Relaxed surfaces of Mo2Ga2C (P63/mmc)

Miller indices refer to the conventional cell with roughly a = 3.0 Å, c = 18.0 Å. A slab's termination, or an adsorbate's site, needn't be the most stable one. Unless it was free, the lattice is the bulk crystal's, which may come from another functional.

A (0001) slab with Ga4 beyond the crystal's formula (C4Ga12Mo8), relaxed in r2SCAN:
24
Lattice="3.0483 0 0 0 5.2799 0 0 0 34.9938" pbc="T T F"
Ga 1.523 1.012 7.486
Ga 3.048 3.652 7.486
Ga 3.046 1.914 9.718
Ga 1.522 4.554 9.718
Mo 1.522 1.028 11.835
Mo 3.046 3.668 11.835
C 3.046 0.149 13.006
C 1.522 2.789 13.006
Mo 3.046 1.909 14.179
Mo 1.522 4.549 14.179
Ga 1.523 1.028 16.27
Ga 3.047 3.668 16.27
Ga 1.526 1.028 18.723
Ga 0.002 3.668 18.723
Mo 0.002 1.909 20.815
Mo 1.526 4.549 20.815
C 0.002 0.149 21.987
C 1.527 2.789 21.987
Mo 1.527 1.028 23.159
Mo 0.003 3.668 23.159
Ga 0.002 1.914 25.276
Ga 1.526 4.554 25.276
Ga 1.525 1.012 27.508
Ga 0.001 3.652 27.508

A (0001) slab with Ga2 beyond the crystal's formula (C4Ga10Mo8), relaxed in r2SCAN:
22
Lattice="3.0483 0 0 0 5.2799 0 0 0 34.9938" pbc="T T F"
Ga 0 2.076 7.917
Ga 1.524 0.85 9.724
Ga 0 3.79 9.759
Mo 0 1.915 11.797
Mo 1.524 4.546 11.876
C 0 0.17 13.015
C 1.524 2.773 12.998
Mo 1.524 1.038 14.177
Mo 0 3.663 14.178
Ga 0 1.915 16.272
Ga 1.524 4.546 16.27
Ga 0 1.915 18.722
Ga 1.524 4.546 18.724
Mo 1.524 1.038 20.817
Mo 0 3.663 20.816
C 0 0.17 21.979
C 1.524 2.773 21.996
Mo 1.524 4.546 23.118
Mo 0 1.915 23.197
Ga 0 3.79 25.235
Ga 1.524 0.85 25.27
Ga 0 2.076 27.077
